Relaxed point defects in Zr3N4 (Pnma)

Each is one defect in a periodic cell, named by the atoms that it adds and removes. Nearby atoms may have rearranged, and its site needn't be the most stable one. Unless it was free, the lattice is the bulk crystal's, which may come from another functional.

One interstitial Cu atom (CuN48Zr36), relaxed in r2SCAN with the lattice free:
85
Lattice="0 -9.8148 0 9.8809 9.8148 -0.0128 -0.0142 19.6295 10.8436" pbc="T T T"
N 8.445 0.82 0.182
N 8.467 4.086 0.176
N 8.445 7.351 0.182
N 5.997 -0.822 0.346
N 5.95 2.459 0.312
N 5.95 5.712 0.312
Zr 3.879 -4.079 0.99
Zr 3.92 -0.822 1.019
Zr 3.879 2.435 0.99
Zr 0.694 -5.729 1.363
Zr 0.67 -2.46 1.377
Zr 0.67 0.816 1.377
Zr 7.601 2.458 1.585
Zr 7.601 5.713 1.585
Zr 7.617 8.993 1.59
N 2.594 -2.463 2.28
N 2.594 0.819 2.28
N 2.595 4.086 2.298
N 9.797 5.715 2.429
N 9.797 12.271 2.429
N 9.866 8.993 2.482
N 4.849 2.453 2.958
N 4.849 5.719 2.958
N 4.832 8.993 2.972
N 7.52 4.086 3.078
N 7.538 7.358 3.077
N 7.538 10.628 3.077
Zr 2.699 2.462 3.832
Zr 2.699 5.709 3.832
Zr 2.614 8.993 3.75
Zr 5.639 7.343 4.027
Zr 5.639 10.643 4.027
Zr 5.629 4.086 4.073
Zr 8.836 8.993 4.416
Zr 8.832 12.264 4.397
Zr 8.832 15.537 4.397
N 1.021 2.447 5.11
N 1.021 5.724 5.11
N 1.034 8.993 5.145
N 3.532 4.086 5.22
N 3.538 7.347 5.195
N 3.538 10.639 5.195
N 6.329 8.993 5.565
N 6.329 12.268 5.594
N 6.329 15.532 5.594
N 8.859 10.631 5.718
N 8.854 13.9 5.717
N 8.859 17.17 5.718
Zr 1.038 4.086 6.428
Zr 1.039 7.346 6.44
Zr 1.039 10.64 6.44
Zr 4.252 8.993 6.496
Zr 4.244 12.247 6.771
Zr 4.244 15.554 6.771
Zr 7.17 10.626 6.994
Zr 7.173 13.9 6.984
Zr 7.17 17.175 6.994
N 2.403 8.993 7.787
N 5.059 10.582 7.828
N 2.339 12.261 7.757
N 5.008 13.9 7.844
N 2.339 15.54 7.757
N 5.059 17.219 7.828
N 0.043 7.35 8.41
N 0.043 10.636 8.41
N 0.056 13.9 8.404
N 7.268 15.534 8.514
N 7.294 18.808 8.506
N 7.268 22.081 8.514
Cu 4.093 18.808 8.995
Zr 2.258 13.9 9.234
Zr 2.108 10.673 9.3
Zr 2.107 17.127 9.3
Zr 9.156 18.808 9.488
Zr 9.144 22.102 9.48
Zr 9.144 25.328 9.48
Zr 5.962 13.9 9.809
Zr 6.071 17.159 9.836
Zr 6.071 20.456 9.836
N 3.898 13.9 10.514
N 3.922 17.208 10.458
N 3.922 20.407 10.458
N 1.379 12.269 10.655
N 1.379 15.532 10.655
N 1.309 18.808 10.658
